Crystal record: LaPtSbO6 (P-31c)

This crystal was modelled from LaPtSbO6 (P312; itself a constructed crystal) by rearranging the Sb and Pt atoms into a pattern of space group P-31c.

We optimised the atoms and lattice with plane-wave HSE06 in VASP, keeping the symmetry. We then ran the hybrid revM06 (VASP) on the result. For comparison we relaxed it with r2SCAN (VASP) and the machine-learned potential SevenNet-0.

Computing times, on virtual CPUs of a shared Intel Xeon server
Method | k-points | One run
HSE06 (VASP) | 4×4×2 | 30 min on 16 CPUs
r2SCAN (VASP) | 5×5×2 | 3.3 min on 2 CPUs
revM06 (VASP) | 3×3×1 | 5.4 min on 8 CPUs
SevenNet-0 | n/a | under 1 s on 1 CPU
One run is the wall time to compute the 18-atom cell from scratch, at fixed geometry with those k-points, plus any analysis of its bands, orbitals and charges, which differs between methods. Semilocal runs correct the energies, forces and stresses of HSE06 (VASP) for a coarse k-mesh, and a single run's time leaves them out.

The revM06 k-mesh misses a band edge, which was reached by a step of 0.15 eV along the r2SCAN bands. Spin-orbit coupling is left out of the properties listed below, though the crystal holds Pt and Sb. revM06 is a global hybrid meta-GGA of the Minnesota family, with many parameters that were fitted to molecules. revM06 typically makes a semiconductor's gap 1.3 eV too wide. The HSE06 k-mesh is coarse, which can put its gap about 0.05 eV off.

Property | Method and value
Band gap (eV) | HSE06 gives 4.24, r2SCAN gives 2.76, revM06 gives 6.46
Formation energy (eV/atom) | HSE06 gives −1.885, r2SCAN gives −2.017, SevenNet-0 gives −1.796
Volume per atom (Å³) | HSE06 gives 13.85, r2SCAN gives 13.96, SevenNet-0 gives 14.34
Bulk modulus (GPa) | SevenNet-0 gives 121
Harmonic-mean electron mass (m_e) | r2SCAN gives 2.573

In HSE06 the gap is nearly direct in this ordered cell.

At 0 K, SevenNet-0 finds no imaginary vibration in a supercell of 72 atoms.

data_LaPtSbO6
_symmetry_space_group_name_H-M 'P-31c'
_symmetry_Int_Tables_number 163
_cell_length_a 5.261
_cell_length_b 5.261
_cell_length_c 10.399
_cell_angle_alpha 90
_cell_angle_beta 90
_cell_angle_gamma 120
loop_
_atom_site_label
_atom_site_fract_x
_atom_site_fract_y
_atom_site_fract_z
O1 0.365 0.0019 0.1454
Sb1 0.6667 0.3333 0.25
Pt1 0.3333 0.6667 0.25
La1 0 0 0

La has 6 O at 2.44 Å; Sb has 6 O at 1.99 Å; Pt has 6 O at 2.01 Å.